Relaxed structures: P63mc BeO(10-10) on R-3m KTbS2(10-14)

6 cells of BeO(10-10) on 2 of KTbS2(10-14), with [1-210] along [1-210]; the film is strained by +0.1% and −1.0% in the plane and +0.1% along its normal. The learned potential PET-MAD placed the film on the substrate, for up to three pairs of terminations. DFT then relaxed up to 6 Å on each side of the interface, with the rest of the substrate held and the rest of the film rigid, and the same atoms of each slab alone.

The interface (84 Be, 14 K, 84 O, 28 S and 14 Tb atoms), relaxed in r2SCAN+rVV10:
224
Lattice="8.0765 0 0 0 8.6423 0 0 0 48" pbc="T T F"
K 0.005 5.933 6.641
K 4.044 5.933 6.641
S 2.022 8.427 6.635
S 6.06 8.427 6.635
Tb 0 1.52 7.016
Tb 4.038 1.52 7.016
S 2.021 3.438 6.985
S 6.059 3.438 6.985
S 0 1.644 9.658
S 4.039 1.644 9.658
Tb 2.018 3.558 9.732
Tb 6.057 3.558 9.732
K 2.021 7.818 9.732
K 6.059 7.818 9.732
S 0 5.407 9.911
S 4.038 5.407 9.911
S 2.019 3.533 12.506
S 6.057 3.533 12.506
K 0 1.095 12.684
K 4.038 1.095 12.684
Tb 0 5.416 12.684
Tb 4.038 5.416 12.684
S 2.019 7.299 12.862
S 6.057 7.299 12.862
S 0 5.42 15.451
S 4.038 5.42 15.451
K 2.019 2.982 15.629
K 6.057 2.982 15.629
Tb 2.019 7.303 15.629
Tb 6.057 7.303 15.629
S 0 0.543 15.807
S 4.038 0.543 15.807
S 2.019 7.307 18.395
S 6.057 7.307 18.395
Tb 0 0.547 18.573
Tb 4.038 0.547 18.573
K 0 4.868 18.573
K 4.038 4.868 18.573
S 2.019 2.43 18.751
S 6.057 2.43 18.751
S 4.036 0.524 21.321
S 8.074 0.536 21.3
Tb 2.04 2.406 21.528
Tb 6.031 2.406 21.528
K 2.044 6.722 21.491
K 6.028 6.722 21.492
S 8.073 4.275 21.663
S 4.035 4.266 21.776
S 2.011 2.363 24.327
S 6.056 2.363 24.327
K 8.072 8.604 24.276
Tb 8.071 4.348 24.373
K 4.032 8.627 24.408
Tb 4.032 4.314 24.642
S 2.043 6.188 24.552
S 6.022 6.189 24.554
O 2.732 3.998 26.733
O 5.324 3.998 26.733
O 8.067 3.988 26.668
Be 2.623 6.777 26.688
Be 5.434 6.778 26.689
O 2.68 8.327 26.749
O 5.376 8.327 26.75
Be 2.65 2.437 26.763
Be 5.407 2.437 26.765
O 8.066 8.308 26.792
Be 8.066 2.467 26.961
Be 8.066 6.815 26.998
Be 1.355 0.194 27.431
Be 4.028 0.18 27.424
Be 6.701 0.194 27.431
O 4.028 1.85 27.377
Be 1.374 4.544 27.426
Be 6.683 4.544 27.426
O 4.028 6.175 27.376
O 1.331 1.861 27.469
O 6.725 1.861 27.47
Be 4.028 4.549 27.509
O 1.328 6.162 27.501
O 6.729 6.162 27.502
Be 4.028 2.377 29.015
O 1.336 4.011 29.02
O 6.721 4.011 29.02
Be 4.028 6.716 28.994
O 4.028 8.339 29.04
Be 1.347 2.381 29.063
Be 6.709 2.381 29.064
O 4.028 4.013 29.05
Be 1.352 6.711 29.067
Be 6.704 6.711 29.067
O 1.339 8.338 29.055
O 6.717 8.338 29.055
Be 2.686 0.207 29.801
Be 5.37 0.208 29.801
Be 8.066 0.209 29.804
O 2.69 1.856 29.795
O 5.366 1.856 29.795
O 8.066 1.859 29.805
Be 2.681 4.538 29.808
Be 5.375 4.538 29.808
Be 8.066 4.538 29.798
O 2.693 6.172 29.799
O 5.363 6.172 29.799
O 8.066 6.174 29.815
Be 2.682 2.381 31.362
Be 5.374 2.381 31.362
Be 8.066 2.381 31.362
O 2.682 4.014 31.362
O 5.374 4.014 31.362
O 8.066 4.014 31.362
Be 2.682 6.703 31.362
Be 5.374 6.703 31.362
Be 8.066 6.703 31.362
O 2.682 8.336 31.362
O 5.374 8.336 31.362
O 8.066 8.336 31.362
Be 1.336 0.221 32.139
Be 4.028 0.221 32.139
Be 6.72 0.221 32.139
O 1.336 1.854 32.139
O 4.028 1.854 32.139
O 6.72 1.854 32.139
Be 1.336 4.542 32.139
Be 4.028 4.542 32.139
Be 6.72 4.542 32.139
O 1.336 6.175 32.139
O 4.028 6.175 32.139
O 6.72 6.175 32.139
Be 1.336 2.381 33.694
Be 4.028 2.381 33.694
Be 6.72 2.381 33.694
O 1.336 4.014 33.694
O 4.028 4.014 33.694
O 6.72 4.014 33.694
Be 1.336 6.703 33.694
Be 4.028 6.703 33.694
Be 6.72 6.703 33.694
O 1.336 8.336 33.694
O 4.028 8.336 33.694
O 6.72 8.336 33.694
Be 2.682 0.221 34.471
Be 5.374 0.221 34.471
Be 8.066 0.221 34.471
O 2.682 1.854 34.471
O 5.374 1.854 34.471
O 8.066 1.854 34.471
Be 2.682 4.542 34.471
Be 5.374 4.542 34.471
Be 8.066 4.542 34.471
O 2.682 6.175 34.471
O 5.374 6.175 34.471
O 8.066 6.175 34.471
Be 2.682 2.381 36.026
Be 5.374 2.381 36.026
Be 8.066 2.381 36.026
O 2.682 4.014 36.026
O 5.374 4.014 36.026
O 8.066 4.014 36.026
Be 2.682 6.703 36.026
Be 5.374 6.703 36.026
Be 8.066 6.703 36.026
O 2.682 8.336 36.026
O 5.374 8.336 36.026
O 8.066 8.336 36.026
Be 1.336 0.221 36.803
Be 4.028 0.221 36.803
Be 6.72 0.221 36.803
O 1.336 1.854 36.803
O 4.028 1.854 36.803
O 6.72 1.854 36.803
Be 1.336 4.542 36.803
Be 4.028 4.542 36.803
Be 6.72 4.542 36.803
O 1.336 6.175 36.803
O 4.028 6.175 36.803
O 6.72 6.175 36.803
Be 1.335 2.37 38.365
Be 4.027 2.37 38.365
Be 6.719 2.37 38.365
O 1.336 4.012 38.358
O 4.028 4.012 38.358
O 6.72 4.012 38.358
Be 1.335 6.691 38.365
Be 4.027 6.691 38.365
Be 6.719 6.691 38.365
O 1.336 8.333 38.358
O 4.028 8.333 38.358
O 6.72 8.333 38.358
Be 2.682 0.233 39.087
Be 5.374 0.233 39.087
Be 8.066 0.233 39.087
O 2.68 1.851 39.118
O 5.373 1.851 39.118
O 8.065 1.851 39.118
Be 2.682 4.554 39.087
Be 5.374 4.554 39.087
Be 8.066 4.554 39.087
O 2.68 6.172 39.118
O 5.373 6.172 39.118
O 8.065 6.172 39.118
O 2.681 4.013 40.709
O 5.373 4.013 40.709
O 8.065 4.013 40.709
O 2.681 8.335 40.709
O 5.373 8.335 40.709
O 8.065 8.335 40.709
Be 2.681 2.368 40.777
Be 5.373 2.368 40.777
Be 8.066 2.368 40.777
Be 2.681 6.689 40.777
Be 5.373 6.689 40.777
Be 8.066 6.689 40.777
Be 1.335 0.356 41.19
Be 4.027 0.356 41.19
Be 6.719 0.356 41.19
Be 1.335 4.677 41.19
Be 4.027 4.677 41.19
Be 6.719 4.677 41.19
O 1.335 1.835 41.418
O 4.027 1.835 41.418
O 6.719 1.835 41.418
O 1.335 6.156 41.418
O 4.027 6.156 41.418
O 6.719 6.156 41.418

The strained slab of P63mc BeO(10-10) alone (84 Be and 84 O atoms), relaxed in r2SCAN+rVV10:
168
Lattice="8.0765 0 0 0 8.6423 0 0 0 28" pbc="T T F"
O 2.678 3.979 6.651
O 5.37 3.979 6.651
O 8.062 3.979 6.651
O 2.678 8.301 6.651
O 5.37 8.301 6.651
O 8.062 8.301 6.651
Be 2.678 2.502 6.873
Be 5.37 2.502 6.873
Be 8.062 2.502 6.873
Be 2.678 6.824 6.873
Be 5.37 6.824 6.873
Be 8.062 6.824 6.873
Be 1.332 0.193 7.286
Be 4.024 0.193 7.286
Be 6.716 0.193 7.286
Be 1.332 4.514 7.286
Be 4.024 4.514 7.286
Be 6.716 4.514 7.286
O 1.332 1.84 7.36
O 4.024 1.841 7.36
O 6.716 1.84 7.36
O 1.332 6.162 7.36
O 4.024 6.162 7.36
O 6.716 6.162 7.36
Be 1.332 2.377 8.986
Be 4.024 2.377 8.986
Be 6.717 2.377 8.986
O 1.332 3.997 8.956
O 4.024 3.997 8.956
O 6.717 3.997 8.956
Be 1.332 6.698 8.986
Be 4.024 6.698 8.986
Be 6.717 6.698 8.986
O 1.332 8.319 8.957
O 4.025 8.318 8.956
O 6.717 8.318 8.956
Be 2.679 0.192 9.71
Be 5.371 0.192 9.71
Be 8.063 0.192 9.711
O 2.678 1.838 9.72
O 5.371 1.838 9.72
O 8.063 1.839 9.72
Be 2.679 4.513 9.71
Be 5.371 4.513 9.71
Be 8.063 4.513 9.71
O 2.678 6.159 9.72
O 5.371 6.159 9.72
O 8.063 6.16 9.72
Be 2.679 2.367 11.279
Be 5.371 2.367 11.279
Be 8.063 2.367 11.279
O 2.679 4 11.279
O 5.371 4 11.279
O 8.063 4 11.279
Be 2.679 6.688 11.279
Be 5.371 6.688 11.279
Be 8.063 6.688 11.279
O 2.679 8.321 11.279
O 5.371 8.321 11.279
O 8.063 8.321 11.279
Be 1.333 0.206 12.057
Be 4.025 0.206 12.057
Be 6.717 0.206 12.057
O 1.333 1.839 12.057
O 4.025 1.839 12.057
O 6.717 1.839 12.057
Be 1.333 4.527 12.057
Be 4.025 4.527 12.057
Be 6.717 4.527 12.057
O 1.333 6.16 12.057
O 4.025 6.16 12.057
O 6.717 6.16 12.057
Be 1.333 2.367 13.611
Be 4.025 2.367 13.611
Be 6.717 2.367 13.611
O 1.333 4 13.611
O 4.025 4 13.611
O 6.717 4 13.611
Be 1.333 6.688 13.611
Be 4.025 6.688 13.611
Be 6.717 6.688 13.611
O 1.333 8.321 13.611
O 4.025 8.321 13.611
O 6.717 8.321 13.611
Be 2.679 0.206 14.389
Be 5.371 0.206 14.389
Be 8.063 0.206 14.389
O 2.679 1.839 14.389
O 5.371 1.839 14.389
O 8.063 1.839 14.389
Be 2.679 4.527 14.389
Be 5.371 4.527 14.389
Be 8.063 4.527 14.389
O 2.679 6.16 14.389
O 5.371 6.16 14.389
O 8.063 6.16 14.389
Be 2.679 2.367 15.943
Be 5.371 2.367 15.943
Be 8.063 2.367 15.943
O 2.679 4 15.943
O 5.371 4 15.943
O 8.063 4 15.943
Be 2.679 6.688 15.943
Be 5.371 6.688 15.943
Be 8.063 6.688 15.943
O 2.679 8.321 15.943
O 5.371 8.321 15.943
O 8.063 8.321 15.943
Be 1.333 0.206 16.721
Be 4.025 0.206 16.721
Be 6.717 0.206 16.721
O 1.333 1.839 16.721
O 4.025 1.839 16.721
O 6.717 1.839 16.721
Be 1.333 4.527 16.721
Be 4.025 4.527 16.721
Be 6.717 4.527 16.721
O 1.333 6.16 16.721
O 4.025 6.16 16.721
O 6.717 6.16 16.721
Be 1.331 2.355 18.282
Be 4.024 2.355 18.282
Be 6.716 2.355 18.282
O 1.333 3.997 18.275
O 4.025 3.997 18.275
O 6.717 3.997 18.275
Be 1.331 6.676 18.282
Be 4.024 6.676 18.282
Be 6.716 6.676 18.282
O 1.333 8.318 18.275
O 4.025 8.318 18.275
O 6.717 8.318 18.275
Be 2.679 0.218 19.004
Be 5.371 0.218 19.004
Be 8.063 0.218 19.004
O 2.677 1.837 19.036
O 5.369 1.837 19.036
O 8.062 1.837 19.036
Be 2.679 4.539 19.004
Be 5.371 4.539 19.004
Be 8.063 4.539 19.004
O 2.677 6.158 19.036
O 5.369 6.158 19.036
O 8.062 6.158 19.036
O 2.678 3.999 20.626
O 5.37 3.999 20.626
O 8.062 3.999 20.626
O 2.678 8.32 20.626
O 5.37 8.32 20.626
O 8.062 8.32 20.626
Be 2.678 2.353 20.695
Be 5.37 2.353 20.695
Be 8.062 2.353 20.695
Be 2.678 6.674 20.695
Be 5.37 6.674 20.695
Be 8.062 6.674 20.695
Be 1.331 0.341 21.107
Be 4.024 0.341 21.107
Be 6.716 0.341 21.107
Be 1.331 4.663 21.107
Be 4.024 4.663 21.107
Be 6.716 4.663 21.107
O 1.332 1.82 21.336
O 4.024 1.82 21.336
O 6.716 1.82 21.336
O 1.332 6.141 21.336
O 4.024 6.141 21.336
O 6.716 6.141 21.336
